Relaxed structures from a DFT study of these cases:
- Pd in place of one Al atom in the top plane of the Al-terminated RuAl(100) surface
- Pd in place of one Al atom 2.8 Å below the Al-terminated RuAl(100) surface
- Pd in place of one Al atom 5.8 Å below the Al-terminated RuAl(100) surface

They can include metastable forms, forms that only their symmetry keeps from distorting, and reference structures, such as a clean host or a free molecule. Many lattices were held, and may come from another functional. Learned potentials proposed many of the starting structures, and made any amorphous part.

A slab (39 Al, 1 Pd and 32 Ru atoms), relaxed in rev-vdW-DF2 with the first 24 atoms held:
72
Lattice="8.4615 0 0 0 8.4615 0 0 0 25.5" pbc="T T F"
Al 0 0 5.5
Al 4.231 0 5.5
Al 2.115 2.115 5.5
Al 6.346 2.115 5.5
Al 0 4.231 5.5
Al 4.231 4.231 5.5
Al 2.115 6.346 5.5
Al 6.346 6.346 5.5
Ru 2.115 0 6.996
Ru 6.346 0 6.996
Ru 0 2.115 6.996
Ru 4.231 2.115 6.996
Ru 2.115 4.231 6.996
Ru 6.346 4.231 6.996
Ru 0 6.346 6.996
Ru 4.231 6.346 6.996
Al 0 0 8.492
Al 4.231 0 8.492
Al 2.115 2.115 8.492
Al 6.346 2.115 8.492
Al 0 4.231 8.492
Al 4.231 4.231 8.492
Al 2.115 6.346 8.492
Al 6.346 6.346 8.492
Ru 2.115 0 9.989
Ru 6.346 0 9.989
Ru 0 2.115 9.987
Ru 4.23 2.116 9.989
Ru 2.115 4.231 9.987
Ru 6.346 4.231 9.988
Ru 0 6.347 9.988
Ru 4.23 6.346 9.989
Al -0.001 0.001 11.477
Al 4.23 0.001 11.473
Al 2.114 2.116 11.477
Al 6.346 2.116 11.477
Al -0.001 4.231 11.476
Al 4.23 4.232 11.477
Al 2.114 6.346 11.477
Al 6.346 6.347 11.477
Ru 2.109 0.001 12.968
Ru 6.35 0.001 12.967
Ru 4.229 2.122 12.967
Ru 8.46 2.121 12.971
Ru 2.109 4.232 12.971
Ru 6.35 4.232 12.971
Ru 4.229 6.343 12.967
Ru 8.46 6.342 12.971
Al 4.229 0.002 14.435
Al 8.46 0.002 14.454
Al 2.098 2.132 14.459
Al 6.36 2.133 14.459
Al 4.228 4.233 14.454
Al 8.459 4.233 14.473
Al 2.098 6.333 14.459
Al 6.359 6.333 14.459
Ru 2.139 0.002 15.935
Ru 6.319 0.003 15.934
Ru 4.229 2.092 15.932
Ru 4.228 6.375 15.935
Ru 8.459 2.121 16.045
Ru 2.11 4.233 16.044
Ru 6.345 4.234 16.044
Ru 8.459 6.347 16.045
Al 8.459 0.003 17.234
Al 4.227 4.234 17.233
Al 2.197 2.034 17.322
Al 6.261 2.035 17.322
Al 8.458 4.234 17.305
Al 2.195 6.43 17.322
Al 6.261 6.432 17.321
Pd 4.231 0.005 17.678

A slab (39 Al, 1 Pd and 32 Ru atoms), relaxed in rev-vdW-DF2 with the first 24 atoms held:
72
Lattice="8.4615 0 0 0 8.4615 0 0 0 25.5" pbc="T T F"
Al 0 0 5.5
Al 4.231 0 5.5
Al 2.115 2.115 5.5
Al 6.346 2.115 5.5
Al 0 4.231 5.5
Al 4.231 4.231 5.5
Al 2.115 6.346 5.5
Al 6.346 6.346 5.5
Ru 2.115 0 6.996
Ru 6.346 0 6.996
Ru 0 2.115 6.996
Ru 4.231 2.115 6.996
Ru 2.115 4.231 6.996
Ru 6.346 4.231 6.996
Ru 0 6.346 6.996
Ru 4.231 6.346 6.996
Al 0 0 8.492
Al 4.231 0 8.492
Al 2.115 2.115 8.492
Al 6.346 2.115 8.492
Al 0 4.231 8.492
Al 4.231 4.231 8.492
Al 2.115 6.346 8.492
Al 6.346 6.346 8.492
Ru 2.119 0 9.99
Ru 6.342 0 9.99
Ru 0 2.121 9.983
Ru 4.231 2.112 9.99
Ru 2.11 4.231 9.983
Ru 6.352 4.231 9.983
Ru 0 6.341 9.983
Ru 4.231 6.35 9.99
Al 0 0.001 11.445
Al 4.231 4.231 11.445
Al 4.231 0.001 11.501
Al 2.113 2.119 11.476
Al 6.348 2.118 11.476
Al 0 4.231 11.488
Al 2.113 6.345 11.476
Al 6.348 6.345 11.476
Ru 2.098 0.001 12.967
Ru 6.364 0.001 12.967
Ru 0 2.108 12.964
Ru 4.231 2.134 12.967
Ru 2.124 4.232 12.964
Ru 6.337 4.232 12.964
Ru 4.231 6.329 12.967
Ru 0 6.356 12.964
Al 0 0.002 14.468
Pd 4.231 0.001 14.475
Al 2.119 2.114 14.466
Al 6.342 2.113 14.466
Al 0 4.233 14.456
Al 4.231 4.232 14.469
Al 2.119 6.352 14.465
Al 6.343 6.351 14.465
Ru 2.098 0.002 16.049
Ru 6.364 0.002 16.049
Ru 0 2.116 16.02
Ru 4.231 2.135 16.05
Ru 2.118 4.233 16.02
Ru 6.345 4.233 16.021
Ru 4.231 6.33 16.049
Ru 0.001 6.35 16.02
Al 0 0.002 17.305
Al 4.231 0.001 17.284
Al 2.108 2.124 17.296
Al 6.354 2.124 17.295
Al 0 4.233 17.264
Al 4.231 4.233 17.305
Al 2.109 6.341 17.295
Al 6.354 6.341 17.295

A slab (39 Al, 1 Pd and 32 Ru atoms), relaxed in rev-vdW-DF2 with the first 24 atoms held:
72
Lattice="8.4615 0 0 0 8.4615 0 0 0 25.5" pbc="T T F"
Al 0 0 5.5
Al 4.231 0 5.5
Al 2.115 2.115 5.5
Al 6.346 2.115 5.5
Al 0 4.231 5.5
Al 4.231 4.231 5.5
Al 2.115 6.346 5.5
Al 6.346 6.346 5.5
Ru 2.115 0 6.996
Ru 6.346 0 6.996
Ru 0 2.115 6.996
Ru 4.231 2.115 6.996
Ru 2.115 4.231 6.996
Ru 6.346 4.231 6.996
Ru 0 6.346 6.996
Ru 4.231 6.346 6.996
Al 0 0 8.492
Al 4.231 0 8.492
Al 2.115 2.115 8.492
Al 6.346 2.115 8.492
Al 0 4.231 8.492
Al 4.231 4.231 8.492
Al 2.115 6.346 8.492
Al 6.346 6.346 8.492
Ru 2.123 0 9.984
Ru 6.341 0 9.984
Ru 0.001 2.122 9.984
Ru 4.231 2.11 9.987
Ru 2.111 4.231 9.987
Ru 6.352 4.231 9.987
Ru 0.001 6.34 9.984
Ru 4.231 6.351 9.987
Pd 0.002 0 11.497
Al 4.232 0 11.485
Al 2.12 2.119 11.489
Al 6.344 2.119 11.489
Al 0.002 4.231 11.485
Al 4.232 4.231 11.493
Al 2.12 6.342 11.489
Al 6.344 6.342 11.489
Ru 2.134 0 12.998
Ru 6.333 0 12.999
Ru 0.003 2.131 12.998
Ru 4.234 2.104 12.997
Ru 2.108 4.23 12.997
Ru 6.36 4.231 12.997
Ru 0.003 6.33 12.998
Ru 4.234 6.357 12.997
Al 0.003 0 14.464
Al 4.234 0 14.506
Al 2.121 2.118 14.479
Al 6.347 2.117 14.479
Al 0.004 4.23 14.506
Al 4.235 4.23 14.47
Al 2.122 6.343 14.479
Al 6.347 6.343 14.479
Ru 2.119 -0.001 16.038
Ru 6.35 0 16.038
Ru 0.004 2.115 16.038
Ru 4.235 2.116 16.048
Ru 2.122 4.23 16.047
Ru 6.349 4.23 16.048
Ru 0.004 6.346 16.038
Ru 4.235 6.344 16.047
Al 0.004 0 17.296
Al 4.235 -0.001 17.305
Al 2.118 2.113 17.302
Al 6.352 2.113 17.302
Al 0.005 4.23 17.305
Al 4.235 4.23 17.303
Al 2.118 6.347 17.302
Al 6.352 6.347 17.302
